Relaxed structures from a DFT study of CNH adsorbed on Ni/Si-terminated NiSi(010) (axes b < a < c)

They can include metastable forms and reference structures, such as a clean host or a free molecule. Learned potentials proposed many of the starting structures, and made any amorphous part.

A slab (CHNNi40Si40), relaxed in rev-vdW-DF2 with the first 32 atoms held:
83
Lattice="11.2008 0 0 -5.6004 10.3126 0 0 0 22.5" pbc="T T F"
Ni 1.742 0.04 6
Ni 7.342 0.04 6
Si -0.473 0.931 6
Si 5.128 0.931 6
Ni 1.058 2.618 6
Ni 6.659 2.618 6
Si 3.273 3.509 6
Si 8.873 3.509 6
Ni 1.742 5.196 6
Ni 7.343 5.196 6
Si -0.473 6.087 6
Si 5.128 6.087 6
Ni 1.058 7.774 6
Ni 6.659 7.774 6
Si -2.328 8.666 6
Si 3.273 8.666 6
Si 2.328 1.647 7.682
Si 7.928 1.647 7.682
Ni -1.058 2.538 7.682
Ni 4.542 2.538 7.682
Si 0.473 4.225 7.682
Si 6.073 4.225 7.682
Ni -1.742 5.117 7.682
Ni 3.858 5.117 7.682
Si -3.273 6.803 7.682
Si 2.328 6.803 7.682
Ni -1.058 7.695 7.682
Ni 4.542 7.695 7.682
Si 0.473 9.382 7.682
Si 6.073 9.382 7.682
Ni -1.742 10.273 7.682
Ni 3.858 10.273 7.682
Ni 1.738 0.043 9.338
Si -0.472 0.934 9.342
Si 5.161 0.946 9.329
Ni 1.046 2.632 9.339
Si -0.442 6.09 9.333
Si -2.333 8.676 9.335
Ni 7.358 0.043 9.353
Ni 6.661 2.641 9.354
Si 3.279 3.535 9.365
Si 8.867 3.515 9.361
Ni 1.758 5.206 9.38
Ni 7.323 5.209 9.398
Si 5.094 6.107 9.39
Ni 1.076 7.785 9.351
Ni 6.646 7.781 9.375
Si 3.285 8.65 9.374
Si 7.932 1.635 11.034
Si 2.351 1.659 10.954
Ni -1.073 2.504 11.038
Ni 4.531 2.523 11.004
Si 0.461 4.18 11.04
Ni -1.707 5.124 10.996
Si -3.19 6.852 11.006
Ni -1.029 7.706 10.979
Si 0.465 9.408 11.026
Si 6.061 9.381 11.03
Ni -1.703 10.288 10.978
Ni 3.855 10.263 11.019
Si 6.041 4.22 11.057
Ni 3.874 5.121 11.118
Si 2.309 6.808 11.081
Ni 4.496 7.707 11.152
Ni 1.782 0.083 12.542
Ni 1.042 2.559 12.547
Ni 7.411 5.264 12.482
Ni 7.249 0.121 12.609
Ni 6.678 2.652 12.563
Si 8.805 3.506 12.644
Ni 1.768 5.135 12.557
Si -0.349 6.028 12.645
Ni 1.009 7.844 12.593
Ni 6.787 7.88 12.57
Si -0.408 0.829 12.686
Si 5.343 6.179 12.695
Si -2.28 8.697 12.665
Si 3.132 8.72 12.726
Si 5.074 0.986 12.78
Si 3.24 2.755 13.042
C 3.552 4.587 13.115
N 4.34 5.349 13.923
H 4.695 4.96 14.802

A slab (CHNNi40Si40), relaxed in rev-vdW-DF2 with the first 32 atoms held:
83
Lattice="11.2008 0 0 -5.6004 10.3126 0 0 0 22.5" pbc="T T F"
Ni 1.742 0.04 6
Ni 7.342 0.04 6
Si -0.473 0.931 6
Si 5.128 0.931 6
Ni 1.058 2.618 6
Ni 6.659 2.618 6
Si 3.273 3.509 6
Si 8.873 3.509 6
Ni 1.742 5.196 6
Ni 7.343 5.196 6
Si -0.473 6.087 6
Si 5.128 6.087 6
Ni 1.058 7.774 6
Ni 6.659 7.774 6
Si -2.328 8.666 6
Si 3.273 8.666 6
Si 2.328 1.647 7.682
Si 7.928 1.647 7.682
Ni -1.058 2.538 7.682
Ni 4.542 2.538 7.682
Si 0.473 4.225 7.682
Si 6.073 4.225 7.682
Ni -1.742 5.117 7.682
Ni 3.858 5.117 7.682
Si -3.273 6.803 7.682
Si 2.328 6.803 7.682
Ni -1.058 7.695 7.682
Ni 4.542 7.695 7.682
Si 0.473 9.382 7.682
Si 6.073 9.382 7.682
Ni -1.742 10.273 7.682
Ni 3.858 10.273 7.682
Ni 7.345 0.049 9.336
Si 5.155 0.934 9.338
Si -0.454 0.959 9.329
Ni 6.665 2.634 9.348
Si 3.263 3.521 9.332
Ni 1.738 5.196 9.342
Si 5.148 6.102 9.344
Si 3.248 8.65 9.335
Ni 1.742 0.05 9.381
Ni 1.052 2.633 9.368
Si 8.883 3.498 9.379
Ni 7.364 5.204 9.351
Si -0.465 6.098 9.355
Ni 1.057 7.796 9.385
Ni 6.663 7.791 9.367
Si -2.327 8.669 9.36
Ni 3.848 10.272 10.903
Si 2.372 1.67 11.022
Ni 4.541 2.559 10.982
Si 6.069 4.236 11.018
Ni -1.712 5.122 11.038
Ni 3.883 5.118 11.001
Si -3.241 6.798 11.035
Si 2.337 6.767 11.016
Ni 4.505 7.706 11.035
Si 6.018 9.387 11.036
Ni -1.708 10.283 11.005
Si 7.885 1.614 11.052
Ni -1.106 2.505 11.112
Si 0.459 4.196 11.053
Ni -1.038 7.714 11.053
Si 0.502 9.428 11.083
Ni 1.765 0.075 12.501
Ni 6.65 7.802 12.54
Ni 1.083 2.627 12.581
Ni 6.618 2.685 12.573
Ni 1.766 5.203 12.571
Ni 7.32 5.245 12.573
Ni 1.132 7.822 12.559
Si -2.423 8.645 12.648
Si -0.374 0.852 12.694
Si 5.143 0.966 12.663
Si 3.23 3.463 12.686
Si 8.761 3.518 12.669
Si -0.346 6.085 12.652
Si 5.184 6.067 12.66
Ni 7.269 0.127 12.764
Si 3.276 8.607 12.753
C 3.787 10.256 13.602
N 8.43 0.489 14.339
H 8.606 1.466 14.63

A slab (CHNNi40Si40), relaxed in rev-vdW-DF2 with the first 32 atoms held:
83
Lattice="11.2008 0 0 -5.6004 10.3126 0 0 0 22.5" pbc="T T F"
Ni 1.742 0.04 6
Ni 7.342 0.04 6
Si -0.473 0.931 6
Si 5.128 0.931 6
Ni 1.058 2.618 6
Ni 6.659 2.618 6
Si 3.273 3.509 6
Si 8.873 3.509 6
Ni 1.742 5.196 6
Ni 7.343 5.196 6
Si -0.473 6.087 6
Si 5.128 6.087 6
Ni 1.058 7.774 6
Ni 6.659 7.774 6
Si -2.328 8.666 6
Si 3.273 8.666 6
Si 2.328 1.647 7.682
Si 7.928 1.647 7.682
Ni -1.058 2.538 7.682
Ni 4.542 2.538 7.682
Si 0.473 4.225 7.682
Si 6.073 4.225 7.682
Ni -1.742 5.117 7.682
Ni 3.858 5.117 7.682
Si -3.273 6.803 7.682
Si 2.328 6.803 7.682
Ni -1.058 7.695 7.682
Ni 4.542 7.695 7.682
Si 0.473 9.382 7.682
Si 6.073 9.382 7.682
Ni -1.742 10.273 7.682
Ni 3.858 10.273 7.682
Ni 1.055 2.628 9.346
Si 8.859 3.52 9.339
Ni 1.749 5.21 9.341
Si -0.461 6.091 9.342
Ni 1.051 7.79 9.35
Ni 6.644 7.768 9.314
Si -2.343 8.686 9.338
Si 3.254 8.675 9.346
Ni 1.74 0.058 9.387
Ni 7.35 0.058 9.368
Si -0.46 0.913 9.352
Si 5.13 0.953 9.37
Ni 6.672 2.632 9.416
Si 3.267 3.519 9.354
Ni 7.336 5.2 9.371
Si 5.114 6.08 9.354
Ni -1.057 2.521 10.942
Si 0.459 4.239 11.002
Ni -1.726 5.134 11.023
Si -3.273 6.82 11.012
Ni -1.085 7.704 10.984
Ni 4.501 7.673 11.003
Si 6.07 9.296 10.991
Si 0.449 9.375 11.023
Ni -1.732 10.292 11.045
Si 8.007 1.639 11.076
Si 2.302 1.677 11.069
Ni 4.504 2.565 11.066
Si 6.028 4.263 11.056
Ni 3.842 5.125 11.063
Si 2.298 6.785 11.053
Ni 3.907 10.25 11.072
Ni 1.756 0.015 12.506
Ni 6.705 2.694 12.524
Ni 7.34 0.052 12.555
Si 5.257 0.952 12.625
Ni 0.885 2.656 12.624
Ni 1.658 5.238 12.608
Ni 7.325 5.283 12.578
Ni 1.021 7.807 12.579
Ni 6.676 7.801 12.597
Si 3.062 3.481 12.654
Si 8.844 3.611 12.69
Si -0.473 6.097 12.682
Si 5.18 6.099 12.701
Si -2.37 8.61 12.685
Si 3.171 8.61 12.67
Si -0.349 0.671 12.789
C -0.903 2.651 13.448
N 10.017 1.505 14.147
H 9.05 1.343 14.476

A slab (CHNNi40Si40), relaxed in rev-vdW-DF2 with the first 32 atoms held:
83
Lattice="11.2008 0 0 -5.6004 10.3126 0 0 0 22.5" pbc="T T F"
Ni 1.742 0.04 6
Ni 7.342 0.04 6
Si -0.473 0.931 6
Si 5.128 0.931 6
Ni 1.058 2.618 6
Ni 6.659 2.618 6
Si 3.273 3.509 6
Si 8.873 3.509 6
Ni 1.742 5.196 6
Ni 7.343 5.196 6
Si -0.473 6.087 6
Si 5.128 6.087 6
Ni 1.058 7.774 6
Ni 6.659 7.774 6
Si -2.328 8.666 6
Si 3.273 8.666 6
Si 2.328 1.647 7.682
Si 7.928 1.647 7.682
Ni -1.058 2.538 7.682
Ni 4.542 2.538 7.682
Si 0.473 4.225 7.682
Si 6.073 4.225 7.682
Ni -1.742 5.117 7.682
Ni 3.858 5.117 7.682
Si -3.273 6.803 7.682
Si 2.328 6.803 7.682
Ni -1.058 7.695 7.682
Ni 4.542 7.695 7.682
Si 0.473 9.382 7.682
Si 6.073 9.382 7.682
Ni -1.742 10.273 7.682
Ni 3.858 10.273 7.682
Ni 7.338 0.043 9.338
Si -0.439 0.946 9.329
Si 5.128 0.934 9.342
Ni 6.646 2.632 9.34
Si 5.158 6.09 9.333
Si 3.267 8.676 9.335
Ni 1.758 0.042 9.353
Ni 1.061 2.641 9.354
Si 3.266 3.515 9.36
Si 8.88 3.535 9.366
Ni 1.722 5.209 9.398
Ni 7.359 5.206 9.38
Si -0.507 6.107 9.39
Ni 1.046 7.781 9.375
Ni 6.677 7.785 9.351
Si -2.314 8.649 9.374
Si 2.331 1.634 11.034
Si 7.952 1.659 10.954
Ni -1.069 2.523 11.005
Ni 4.527 2.504 11.038
Si 6.061 4.18 11.04
Ni 3.893 5.124 10.996
Si 2.41 6.852 11.006
Ni 4.571 7.705 10.978
Si 0.461 9.381 11.03
Si 6.065 9.407 11.026
Ni -1.745 10.262 11.02
Ni 3.897 10.288 10.976
Si 0.441 4.22 11.057
Ni -1.725 5.122 11.12
Si -3.291 6.808 11.081
Ni -1.103 7.706 11.152
Ni 7.384 0.083 12.542
Ni 6.643 2.559 12.545
Ni 1.812 5.263 12.481
Ni 1.649 0.12 12.608
Ni 1.077 2.649 12.562
Si 3.204 3.505 12.645
Ni 7.368 5.137 12.557
Si 5.25 6.029 12.645
Ni 6.609 7.843 12.594
Ni 1.187 7.88 12.57
Si 5.193 0.83 12.686
Si -0.256 6.179 12.698
Si -2.468 8.719 12.725
Si 3.32 8.696 12.665
Si -0.526 0.982 12.779
Si 8.842 2.76 13.041
C -2.05 4.591 13.121
N -1.26 5.352 13.927
H -0.906 4.965 14.808

A slab (CHNNi40Si40), relaxed in rev-vdW-DF2 with the first 32 atoms held:
83
Lattice="11.2008 0 0 -5.6004 10.3126 0 0 0 22.5" pbc="T T F"
Ni 1.742 0.04 6
Ni 7.342 0.04 6
Si -0.473 0.931 6
Si 5.128 0.931 6
Ni 1.058 2.618 6
Ni 6.659 2.618 6
Si 3.273 3.509 6
Si 8.873 3.509 6
Ni 1.742 5.196 6
Ni 7.343 5.196 6
Si -0.473 6.087 6
Si 5.128 6.087 6
Ni 1.058 7.774 6
Ni 6.659 7.774 6
Si -2.328 8.666 6
Si 3.273 8.666 6
Si 2.328 1.647 7.682
Si 7.928 1.647 7.682
Ni -1.058 2.538 7.682
Ni 4.542 2.538 7.682
Si 0.473 4.225 7.682
Si 6.073 4.225 7.682
Ni -1.742 5.117 7.682
Ni 3.858 5.117 7.682
Si -3.273 6.803 7.682
Si 2.328 6.803 7.682
Ni -1.058 7.695 7.682
Ni 4.542 7.695 7.682
Si 0.473 9.382 7.682
Si 6.073 9.382 7.682
Ni -1.742 10.273 7.682
Ni 3.858 10.273 7.682
Ni 1.746 0.039 9.332
Si -0.447 0.935 9.326
Ni 1.04 2.651 9.318
Si 8.881 3.538 9.35
Si 3.269 8.659 9.347
Ni 7.344 0.038 9.373
Si 5.126 0.933 9.38
Ni 6.647 2.621 9.364
Si 3.284 3.509 9.371
Ni 1.752 5.205 9.376
Ni 7.338 5.201 9.378
Si -0.46 6.127 9.36
Si 5.142 6.081 9.352
Ni 1.06 7.809 9.38
Ni 6.666 7.78 9.351
Si -2.326 8.674 9.355
Si 2.27 1.653 10.95
Si 8.017 1.648 10.954
Ni -1.046 2.534 11.004
Ni 3.888 5.108 11.046
Ni -1.718 5.161 11.028
Si -3.276 6.816 11.048
Si 2.364 6.809 11.029
Ni 4.553 7.682 11.012
Si -5.095 9.381 11.044
Ni -1.761 10.28 11.02
Ni 3.911 10.254 10.981
Ni 4.502 2.487 11.077
Si 0.465 4.221 11.051
Si 6.059 4.156 11.063
Ni -1.075 7.756 11.076
Si 0.436 9.475 11.102
Ni 7.344 5.204 12.549
Ni 7.505 0.1 12.599
Ni 6.701 2.478 12.569
Ni 1.054 2.636 12.571
Si 8.801 3.496 12.611
Ni 1.736 5.254 12.575
Si -0.359 6.127 12.64
Ni 6.623 7.806 12.595
Ni 1.121 7.861 12.55
Ni 1.815 0.11 12.654
Si -0.387 0.876 12.656
Si 5.216 6.037 12.686
Si -2.457 8.582 12.728
Si 3.292 8.628 12.687
Si 3.198 3.569 12.763
Si 3.74 1.303 13.085
C 6.172 0.957 13.494
N 5.079 0.727 14.192
H -0.617 10.172 14.738
